Computed properties of CuMgZnAlS4 (I-4)

This crystal was modelled from CuZn2AlS4 (I-42m; itself a constructed crystal) by replacing 50% of the Zn by Mg in an ordered pattern.

Method
We optimised the atoms and lattice with plane-wave r2SCAN in our DFT code, keeping the symmetry. We then ran the hybrid HSE06 (VASP) on the result. For comparison we relaxed it with PBEsol (our DFT code) and the machine-learned potential PET-MAD-S 1.6.

Computing times, on virtual CPUs of a shared AMD EPYC server
Method | k-points | One run
r2SCAN (our DFT code) | 6×6×6 | 50 s on 1 CPU
PBEsol (our DFT code) | 6×6×6 | 28 s on 1 CPU
r2SCAN+D3(BJ)-ATM (our DFT code) | 6×6×6 | 33 s on 1 CPU
LMBJ (VASP) | 6×6×6 | not given
HSE06 (VASP) | 4×4×4 | not given
DD-r2SCANH (our DFT code) | 4×4×4 | 62 s on 2 CPUs
PET-MAD-S 1.6 | n/a | under 1 s on 1 CPU
One run is the wall time to compute the 8-atom cell from scratch, at fixed geometry with those k-points, plus any analysis of its bands, orbitals and charges, which differs between methods. One run of DD-r2SCANH (our DFT code) leaves out the run for its permittivity.

The formation energy's elemental references include the S8 molecule.

Structure
The crystal is tetragonal (I-4). Its primitive cell in extended XYZ format, in Å:
8
Lattice="-2.7078 2.7078 5.3747 2.7078 -2.7078 5.3747 2.7078 2.7078 -5.3747" pbc="T T T"
Al 0 0 5.375
S 3.992 1.339 -1.27
S 1.339 1.424 1.27
S -1.284 1.368 4.104
S 1.368 1.284 6.645
Cu 0 0 0
Mg 2.708 0 2.687
Zn 0 2.708 2.687

Mg has 4 S at 2.43 Å; Al has 4 S at 2.27 Å; Zn has 4 S at 2.33 Å.

Properties
Property | Method and value
Band gap (eV) | r2SCAN gives 2.45, HSE06 gives 3.33, PBEsol gives 1.92
Formation energy (eV/atom) | r2SCAN gives −1.153, PBEsol gives −0.975, PET-MAD-S 1.6 gives −1.164
Volume per atom (Å³) | r2SCAN gives 19.70, PBEsol gives 19.41, PET-MAD-S 1.6 gives 19.70
Mean static permittivity | r2SCAN gives 7.6, PBEsol gives 8.3
Bulk modulus (GPa) | PBEsol gives 77, PET-MAD-S 1.6 gives 73
Harmonic-mean electron mass (m_e) | r2SCAN gives 0.238, PBEsol gives 0.208
Harmonic-mean hole mass (m_e) | r2SCAN gives 1.13, PBEsol gives 0.78

In r2SCAN the gap is direct; the valence edge is mainly Cu d and S p.

Stability
At 0 K, r2SCAN finds no imaginary vibration at the zone centre.